Relaxed structures: P6/mmm SrPd5(0001) on C2/c Al2Ge2O7(11-1)

4 cells of SrPd5(0001) on 2 of Al2Ge2O7(11-1), with [11-20] along [1-10]; the film is strained by +1.9% and −2.7% in the plane and +0.5% along its normal. The learned potential PET-MAD placed the film on the substrate, for up to three pairs of terminations. DFT then relaxed up to 6 Å on each side of the interface, with the rest of the substrate held and the rest of the film rigid, and the same atoms of each slab alone.

The strained slab of P6/mmm SrPd5(0001) alone (60 Pd and 12 Sr atoms), relaxed in r2SCAN+rVV10:
72
Lattice="5.2479 0 0 0.2088 18.9959 0 0 0 24" pbc="T T F"
Pd 2.663 2.481 6.489
Pd 0.062 3.951 6.49
Pd 0.088 7.228 6.489
Pd 2.742 8.699 6.489
Pd 2.769 11.979 6.489
Pd 0.166 13.446 6.489
Pd 0.194 16.729 6.489
Pd 2.844 18.197 6.49
Sr 0.024 0.841 6.807
Sr 2.699 5.59 6.81
Sr 0.13 10.338 6.807
Sr 2.804 15.088 6.807
Pd 2.648 0.84 8.712
Pd 1.362 3.214 8.733
Pd 3.986 3.214 8.734
Pd 0.076 5.589 8.713
Pd 1.414 7.964 8.732
Pd 4.038 7.963 8.735
Pd 2.753 10.338 8.712
Pd 1.467 12.712 8.733
Pd 4.091 12.712 8.734
Pd 0.181 15.087 8.711
Pd 1.519 17.461 8.733
Pd 4.143 17.461 8.734
Pd 2.665 2.421 10.912
Pd 0.06 4.005 10.912
Pd 0.095 7.171 10.912
Pd 2.735 8.755 10.912
Pd 2.77 11.919 10.912
Pd 0.164 13.504 10.912
Pd 0.198 16.668 10.912
Pd 2.84 18.252 10.912
Sr 0.024 0.838 10.979
Sr 2.701 5.588 10.978
Sr 0.128 10.337 10.978
Sr 2.805 15.085 10.978
Pd 2.647 0.838 13.104
Pd 1.362 3.211 13.092
Pd 3.989 3.21 13.095
Pd 0.076 5.587 13.104
Pd 1.417 7.959 13.095
Pd 4.038 7.96 13.092
Pd 2.752 10.336 13.104
Pd 1.467 12.709 13.092
Pd 4.093 12.708 13.095
Pd 0.18 15.085 13.104
Pd 1.521 17.457 13.095
Pd 4.143 17.458 13.092
Pd 2.666 2.442 15.27
Pd 0.066 3.993 15.269
Pd 0.095 7.191 15.27
Pd 2.742 8.742 15.269
Pd 2.771 11.94 15.27
Pd 0.17 13.491 15.269
Pd 0.199 16.689 15.27
Pd 2.846 18.24 15.269
Sr 0.027 0.843 15.351
Sr 2.703 5.592 15.351
Sr 0.132 10.341 15.351
Sr 2.808 15.089 15.351
Pd 2.651 0.843 17.446
Pd 0.079 5.592 17.446
Pd 2.755 10.341 17.446
Pd 0.183 15.09 17.446
Pd 1.362 3.217 17.494
Pd 3.987 3.214 17.478
Pd 1.416 7.963 17.478
Pd 4.038 7.966 17.494
Pd 1.466 12.715 17.494
Pd 4.092 12.712 17.478
Pd 1.52 17.461 17.478
Pd 4.142 17.464 17.494

The interface (32 Al, 32 Ge, 112 O, 60 Pd and 12 Sr atoms), relaxed in r2SCAN+rVV10:
248
Lattice="5.2479 0 0 0.2088 18.9959 0 0 0 46.08" pbc="T T F"
O 1.19 3.184 6.995
O 4.859 8.17 6.993
O 3.918 12.682 6.995
O 2.339 17.668 6.993
O 4.293 0.907 7.106
O 1.774 10.405 7.106
O 3.156 5.635 7.187
O 0.637 15.133 7.187
Al 1.789 4.681 7.73
Al 4.518 14.178 7.73
Al 2.913 0.036 7.82
Ge 0.232 1.966 7.814
Ge 4.325 6.751 7.85
Al 0.394 9.534 7.82
Ge 2.96 11.463 7.814
Ge 1.805 16.249 7.85
O 0.491 5.766 8.453
O 3.22 15.264 8.453
O 1.514 1.031 8.801
O 4.482 2.93 8.839
O 4.243 10.529 8.801
O 1.962 12.428 8.839
O 0.998 8.814 9.244
O 3.726 18.312 9.244
O 3.697 7.374 9.373
O 1.177 16.872 9.373
O 2.066 4.198 9.475
O 4.794 13.696 9.475
Ge 2.282 8.072 10.039
Ge 5.011 17.57 10.039
Ge 3.557 3.519 10.15
Ge 1.038 13.017 10.15
Al 0.834 5.262 10.331
Al 3.562 14.76 10.331
Al 1.593 0.973 10.759
O 4.499 4.754 10.838
Al 4.322 10.471 10.759
O 1.98 14.252 10.838
O 1.528 6.794 10.982
O 4.256 16.292 10.982
O 3.089 2.079 11.066
O 2.835 9.399 11.072
O 0.569 11.577 11.066
O 0.315 18.897 11.072
O 0.485 2.108 11.792
O 0.144 9.383 11.812
O 3.214 11.606 11.792
O 2.872 18.881 11.812
Al 4.207 0.96 12.047
O 1.669 4.67 12.014
Al 1.687 10.458 12.047
O 4.397 14.168 12.014
O 3.87 6.946 12.351
O 1.351 16.443 12.351
Al 2.294 6.269 12.62
Al 5.022 15.767 12.62
Ge 0.917 3.382 12.972
Ge 4.918 8.135 12.983
Ge 3.645 12.88 12.972
Ge 2.399 17.633 12.983
O 4.631 3.981 13.55
O 1.143 7.334 13.548
O 2.111 13.479 13.55
O 3.871 16.832 13.548
O 4.276 0.72 13.766
O 1.757 10.218 13.766
O 1.949 2.745 14.172
O 4.678 12.243 14.172
O 2.563 5.629 14.39
O 4.323 8.982 14.388
O 5.292 15.127 14.39
O 1.803 18.48 14.388
Ge 0.06 0.083 14.966
Ge 4.036 4.828 14.954
Ge 2.789 9.581 14.966
Ge 1.516 14.326 14.954
Al 1.412 6.694 15.317
Al 4.14 16.192 15.317
O 5.083 6.018 15.586
O 2.564 15.515 15.586
Al 2.018 2.505 15.89
O 2.037 8.293 15.924
Al 4.747 12.003 15.89
O 4.765 17.791 15.924
O 0.492 1.388 16.078
O 3.22 10.886 16.078
O 3.554 3.612 16.151
O 1.034 13.11 16.151
O 3.109 1.361 16.794
O 0.59 10.859 16.794
O 0.923 3.585 16.867
O 3.652 13.083 16.867
O 2.107 6.179 17.021
O 4.835 15.676 17.021
Al 4.645 2.468 17.055
Al 2.125 11.966 17.055
O 4.308 8.454 17.359
O 1.788 17.952 17.359
Al 2.732 7.777 17.628
Al 0.212 17.275 17.628
Ge 2.627 0.145 17.991
Ge 1.355 4.891 17.979
Ge 0.108 9.643 17.991
Ge 4.083 14.389 17.979
O 5.069 5.489 18.557
O 1.58 8.843 18.555
O 2.549 14.987 18.557
O 4.309 18.34 18.555
O 4.714 2.228 18.773
O 2.194 11.726 18.773
O 2.387 4.253 19.179
O 5.115 13.751 19.179
O 2.032 0.993 19.395
O 3.001 7.137 19.397
O 4.76 10.49 19.395
O 0.481 16.635 19.397
Ge 0.498 1.591 19.973
Ge 4.473 6.336 19.962
Ge 3.227 11.089 19.973
Ge 1.954 15.834 19.962
Al 1.85 8.202 20.325
Al 4.578 17.7 20.325
O 0.273 7.526 20.594
O 3.002 17.024 20.594
O 4.98 0.306 20.917
Al 2.455 4.044 20.902
O 2.456 9.808 20.914
Al 5.18 13.536 20.907
O 0.929 2.895 21.098
O 3.648 12.401 21.094
O 4.002 5.12 21.164
O 1.486 14.617 21.166
O 3.535 2.905 21.847
O 1.348 5.117 21.875
O 1.001 12.401 21.864
O 4.088 14.606 21.908
O 2.517 7.694 22.037
O 5.271 17.178 22.044
Al 5.096 3.975 22.099
Al 2.568 13.465 22.116
O 2.022 0.421 22.202
O 4.736 9.927 22.211
Al 3.189 9.269 22.622
Al 0.687 18.753 22.611
Ge 3.025 1.594 22.901
Ge 0.485 11.097 22.933
Ge 1.607 6.489 22.953
Ge 4.401 15.957 22.995
O 5.306 7.143 23.399
O 2.872 16.684 23.425
O 4.498 0.794 23.469
O 1.959 10.291 23.488
O 5.271 3.773 23.828
O 2.715 13.264 23.844
O 2.476 6.024 24.329
O 2.427 2.196 24.41
O 5.102 11.683 24.431
O 5.288 15.512 24.367
O 3.523 8.789 24.487
O 1.028 18.309 24.498
Ge 1.031 3.063 25.032
Ge 4.892 7.774 24.988
Ge 2.393 17.284 24.995
Ge 3.715 12.569 25.074
Al 4.756 0.335 25.198
Al 2.209 9.785 25.223
O 0.879 8.77 25.687
O 3.616 18.337 25.715
O 0.098 1.828 25.911
O 2.771 11.302 25.922
Al 2.741 5.704 26.002
O 4.435 6.396 25.984
Al 0.308 15.057 26.035
O 1.951 15.951 26.022
O 1.83 4.158 26.146
O 4.461 13.655 26.195
Pd 4.904 1.876 28.107
Pd 4.85 6.594 28.102
Pd 2.368 11.422 28.074
Pd 4.994 11.395 28.13
Pd 2.422 16.14 28.121
Pd 3.733 18.515 28.084
Pd 2.286 1.895 28.191
Pd 1.057 4.297 28.195
Pd 2.219 6.714 28.161
Pd 3.621 9.019 28.193
Pd 1.066 13.791 28.233
Pd 5.031 16.178 28.191
Sr 3.508 4.266 30.244
Sr 1.026 9.015 30.235
Sr 3.744 13.786 30.193
Sr 1.106 18.547 30.198
Pd 3.603 1.083 30.323
Pd 0.833 5.84 30.341
Pd 3.655 10.684 30.34
Pd 1.115 12.033 30.326
Pd 3.619 16.997 30.336
Pd 0.86 2.697 30.354
Pd 3.688 7.424 30.35
Pd 1.164 15.405 30.363
Pd 2.236 1.893 32.492
Pd 4.855 1.898 32.532
Pd 0.949 4.271 32.523
Pd 4.898 6.631 32.548
Pd 2.275 6.651 32.496
Pd 3.634 9.025 32.498
Pd 2.368 11.405 32.54
Pd 4.991 11.395 32.52
Pd 1.075 13.766 32.483
Pd 2.411 16.148 32.542
Pd 5.029 16.153 32.5
Pd 3.743 18.525 32.523
Sr 3.579 4.273 34.635
Sr 1.007 9.022 34.635
Sr 3.684 13.771 34.635
Sr 1.112 18.52 34.635
Pd 3.546 1.106 34.706
Pd 0.939 2.692 34.706
Pd 0.974 5.855 34.706
Pd 3.616 7.442 34.706
Pd 3.65 10.604 34.706
Pd 1.044 12.19 34.706
Pd 1.079 15.353 34.706
Pd 3.72 16.939 34.706
Pd 2.242 1.898 36.885
Pd 4.867 1.899 36.886
Pd 0.956 4.274 36.9
Pd 2.296 6.648 36.886
Pd 4.918 6.647 36.885
Pd 3.633 9.023 36.9
Pd 2.346 11.396 36.885
Pd 4.972 11.397 36.886
Pd 1.061 13.772 36.9
Pd 2.4 16.146 36.886
Pd 5.022 16.145 36.885
Pd 3.737 18.521 36.9
Sr 3.58 4.277 38.81
Sr 1.008 9.026 38.81
Sr 3.684 13.775 38.81
Sr 1.112 18.524 38.81
Pd 3.542 1.165 39.111
Pd 0.944 2.645 39.11
Pd 0.97 5.914 39.111
Pd 3.62 7.394 39.11
Pd 3.646 10.663 39.111
Pd 1.048 12.143 39.11
Pd 1.075 15.412 39.111
Pd 3.725 16.892 39.11

The strained slab of P6/mmm SrPd5(0001) alone (60 Pd and 12 Sr atoms), relaxed in r2SCAN+rVV10:
72
Lattice="5.2479 0 0 0.2088 18.9959 0 0 0 24" pbc="T T F"
Pd 2.273 1.888 6.529
Pd 4.897 1.885 6.544
Pd 2.325 6.634 6.544
Pd 4.949 6.636 6.529
Pd 2.377 11.385 6.529
Pd 5 11.384 6.544
Pd 2.429 16.132 6.544
Pd 5.053 16.134 6.528
Pd 0.985 4.261 6.595
Pd 3.661 9.01 6.595
Pd 1.09 13.759 6.595
Pd 3.765 18.508 6.595
Sr 3.61 4.261 8.578
Sr 1.038 9.009 8.579
Sr 3.715 13.758 8.579
Sr 1.142 18.507 8.578
Pd 3.57 1.125 8.741
Pd 0.973 2.645 8.741
Pd 0.999 5.874 8.741
Pd 3.65 7.394 8.741
Pd 3.675 10.623 8.741
Pd 1.078 12.143 8.741
Pd 1.103 15.373 8.741
Pd 3.754 16.892 8.741
Pd 2.271 1.885 10.912
Pd 4.895 1.885 10.908
Pd 0.985 4.26 10.888
Pd 2.323 6.634 10.908
Pd 4.947 6.634 10.912
Pd 3.661 9.009 10.888
Pd 2.376 11.383 10.912
Pd 5 11.383 10.908
Pd 1.089 13.758 10.888
Pd 2.428 16.132 10.908
Pd 5.052 16.132 10.912
Pd 3.766 18.507 10.888
Sr 3.608 4.258 13.02
Sr 1.036 9.007 13.02
Sr 3.713 13.756 13.02
Sr 1.141 18.505 13.02
Pd 3.575 1.091 13.091
Pd 0.968 2.677 13.091
Pd 1.003 5.84 13.091
Pd 3.644 7.426 13.091
Pd 3.679 10.589 13.091
Pd 1.073 12.175 13.091
Pd 1.107 15.338 13.091
Pd 3.749 16.924 13.091
Pd 2.271 1.883 15.27
Pd 4.896 1.884 15.271
Pd 0.986 4.259 15.285
Pd 2.325 6.633 15.271
Pd 4.947 6.632 15.27
Pd 3.662 9.008 15.285
Pd 2.375 11.381 15.27
Pd 5.001 11.382 15.271
Pd 1.09 13.757 15.285
Pd 2.429 16.131 15.271
Pd 5.051 16.13 15.27
Pd 3.766 18.506 15.285
Sr 3.609 4.262 17.195
Sr 1.037 9.011 17.195
Sr 3.713 13.76 17.195
Sr 1.141 18.509 17.195
Pd 3.571 1.15 17.496
Pd 0.973 2.63 17.495
Pd 0.999 5.899 17.496
Pd 3.649 7.379 17.495
Pd 3.675 10.648 17.496
Pd 1.077 12.128 17.495
Pd 1.103 15.396 17.496
Pd 3.753 16.877 17.495
